Relaxed structures: Mn13Si3

In Mn13Si3, one Mn atom in 26 (site 2 of 4) was replaced by Mg, V or Fe. All runs used one cell of 32 atoms, in which the atoms and the lattice relaxed.

Mn13Si3 (Pm-3m), spin-polarized, relaxed in r2SCAN (doubtful):
{"group": "Pm-3m", "cell": {"a": 5.713}, "sites": [["Mn", "1a", 0, 0, 0], ["Mn", "1b", 0.5, 0.5, 0.5], ["Mn", "3c", 0, 0.5, 0.5], ["Mn", "8g", 0.2465, 0.2465, 0.2465], ["Si", "3d", 0, 0, 0.5]]}

Mn13Si3 (Pm-3m), spin-polarized, relaxed in r2SCAN+rVV10 (doubtful):
{"group": "Pm-3m", "cell": {"a": 5.897}, "sites": [["Mn", "1a", 0, 0, 0], ["Mn", "1b", 0.5, 0.5, 0.5], ["Mn", "3c", 0, 0.5, 0.5], ["Mn", "8g", 0.2397, 0.2397, 0.2397], ["Si", "3d", 0, 0, 0.5]]}

Mg substituting for Mn (site 2 of 4) in Mn13Si3 (Pm-3m), 1 in 26, spin-polarized, relaxed in r2SCAN (doubtful):
{"group": "Fm-3m", "cell": {"a": 11.835}, "sites": [["Mg", "4a", 0, 0, 0], ["Mn", "4b", 0, 0, 0.5], ["Mn", "8c", 0.25, 0.25, 0.25], ["Mn", "24e", 0, 0, 0.2398], ["Mn", "32f", 0.1221, 0.1221, 0.3779], ["Mn", "32f", 0.1294, 0.1294, 0.1294], ["Si", "24d", 0, 0.25, 0.25]]}

Mg substituting for Mn (site 2 of 4) in Mn13Si3 (Pm-3m), 1 in 26, spin-polarized, relaxed in PBEsol (doubtful):
{"group": "Fm-3m", "cell": {"a": 11.147}, "sites": [["Mg", "4a", 0, 0, 0], ["Mn", "4b", 0, 0, 0.5], ["Mn", "8c", 0.25, 0.25, 0.25], ["Mn", "24e", 0, 0, 0.2498], ["Mn", "32f", 0.1227, 0.1227, 0.3773], ["Mn", "32f", 0.1291, 0.1291, 0.1291], ["Si", "24d", 0, 0.25, 0.25]]}

V substituting for Mn (site 2 of 4) in Mn13Si3 (Pm-3m), 1 in 26, spin-polarized, relaxed in r2SCAN (doubtful):
{"group": "Fm-3m", "cell": {"a": 11.424}, "sites": [["Mn", "4b", 0, 0, 0.5], ["Mn", "8c", 0.25, 0.25, 0.25], ["Mn", "24e", 0, 0, 0.2527], ["Mn", "32f", 0.1256, 0.1256, 0.1256], ["Mn", "32f", 0.1271, 0.1271, 0.3729], ["Si", "24d", 0, 0.25, 0.25], ["V", "4a", 0, 0, 0]]}

V substituting for Mn (site 2 of 4) in Mn13Si3 (Pm-3m), 1 in 26, spin-polarized, relaxed in PBEsol (doubtful):
{"group": "Fm-3m", "cell": {"a": 11.088}, "sites": [["Mn", "4b", 0, 0, 0.5], ["Mn", "8c", 0.25, 0.25, 0.25], ["Mn", "24e", 0, 0, 0.2533], ["Mn", "32f", 0.1248, 0.1248, 0.3752], ["Mn", "32f", 0.1251, 0.1251, 0.1251], ["Si", "24d", 0, 0.25, 0.25], ["V", "4a", 0, 0, 0]]}

Fe substituting for Mn (site 2 of 4) in Mn13Si3 (Pm-3m), 1 in 26, spin-polarized, relaxed in r2SCAN (doubtful):
{"group": "Fm-3m", "cell": {"a": 11.392}, "sites": [["Fe", "4a", 0, 0, 0], ["Mn", "4b", 0, 0, 0.5], ["Mn", "8c", 0.25, 0.25, 0.25], ["Mn", "24e", 0, 0, 0.2499], ["Mn", "32f", 0.1253, 0.1253, 0.1253], ["Mn", "32f", 0.1267, 0.1267, 0.3733], ["Si", "24d", 0, 0.25, 0.25]]}

Fe substituting for Mn (site 2 of 4) in Mn13Si3 (Pm-3m), 1 in 26, spin-polarized, relaxed in PBEsol (doubtful):
{"group": "Fm-3m", "cell": {"a": 11.079}, "sites": [["Fe", "4a", 0, 0, 0], ["Mn", "4b", 0, 0, 0.5], ["Mn", "8c", 0.25, 0.25, 0.25], ["Mn", "24e", 0, 0, 0.2523], ["Mn", "32f", 0.1244, 0.1244, 0.1244], ["Mn", "32f", 0.1252, 0.1252, 0.3748], ["Si", "24d", 0, 0.25, 0.25]]}

Fe substituting for Mn (site 2 of 4) in Mn13Si3 (Pm-3m), 1 in 26, spin-polarized, relaxed in r2SCAN+rVV10 (doubtful):
{"group": "Fm-3m", "cell": {"a": 11.772}, "sites": [["Fe", "4a", 0, 0, 0], ["Mn", "4b", 0, 0, 0.5], ["Mn", "8c", 0.25, 0.25, 0.25], ["Mn", "24e", 0, 0, 0.2542], ["Mn", "32f", 0.1281, 0.1281, 0.1281], ["Mn", "32f", 0.1314, 0.1314, 0.3686], ["Si", "24d", 0, 0.25, 0.25]]}
